Computed properties of Fe2Bi3SbF16 (Cm)

This crystal was modelled from FeBi2F8 (C2/m; itself a constructed crystal) by replacing 25% of the Bi by Sb in an ordered pattern.

The DFT code relaxed the cell in HSE06, with the DFT code's soft PAW datasets, plane waves to 420 eV, Gaussian smearing of 0.02 eV. A copy was also relaxed with r2SCAN.

Computing times, on virtual CPUs of a shared AMD EPYC server
Method | k-points | One run
HSE06 | 4×4×4 | 3.9 min on 8 CPUs
r2SCAN | 4×4×4 | 2.7 min on 2 CPUs
PBEsol+DMFT (w2dynamics) | 6×6×6 | not given
One run is the wall time to compute the 22-atom cell from scratch, at fixed geometry with those k-points, plus any analysis of its bands, orbitals and charges, which differs between methods. DMFT's k-points and times are for primitive cells, which can have fewer atoms, and one run covers its bands and all the iterations of its loop.

Spin-orbit coupling is left out of the properties listed below, though the crystal holds Bi and Sb. Bulk Fe2Bi3SbF16 was computed with parallel spins. At its relaxed geometry under PBEsol, one antiparallel start ends within 15 meV per magnetic atom, so the true order is left open.

Property | Method and value
Band gap (eV) | HSE06 gives 3.24, r2SCAN gives 0.97
Formation energy (eV/atom) | HSE06 gives −2.456, r2SCAN gives −2.486
Spin moment per atom (μB) | HSE06 gives 0.36, r2SCAN gives 0.36
Volume per atom (Å³) | HSE06 gives 15.07, r2SCAN gives 14.59

PBEsol in a DFT program disagrees on the band gap, giving 0.05 eV. Dynamical mean-field theory (PBEsol+DMFT in w2dynamics; U = 7.2 eV and J = 0.82 eV on Fe d; a static U of 12 eV on F p and 2 eV on Sb p) describes the paramagnet at 600 K. Such results depend on U and J, and a gap is typically 0.6 eV off. The paramagnet is an insulator, whose states are 97% Fe d just below the gap and 3% just above. It has a gap of about 3.2 eV and unscreened d moments of up to 3.9 μB.

At 0 K, the machine-learned potential PET-OMat-S finds no imaginary vibration at the zone centre. Its HSE06 energy of mixing from FeBi2F8 and FeSb2F8 in the C2/m structure is +8 meV/atom.

The crystal is monoclinic (Cm). Its primitive cell in extended XYZ format, in Å:
22
Lattice="0.5367 -4.9322 4.5246 4.876 0.9162 4.5246 -3.1087 6.8406 4.6889" pbc="T T T"
F 0.156 -0.116 3.509
F -1.224 0.908 8.111
F 3.514 1.927 5.635
F 2.263 2.855 10.263
F 0.019 4.52 5.238
F 1.795 -1.332 5.133
F 0.498 4.164 8.557
F 2.325 -1.725 8.411
F 0.358 1.461 5.774
F -0.951 2.498 10.388
F 3.153 0.361 3.403
F 1.956 1.362 7.918
F 0.568 -3.122 3.403
F -1.273 2.665 3.393
F 3.582 0.15 10.299
F 1.673 6.034 10.388
Fe 0 0 0.027
Fe -1.277 0.948 4.581
Sb 1.737 -1.289 3.114
Bi 0.434 -0.322 7.607
Bi 1.846 3.164 6.097
Bi 0.602 4.087 10.74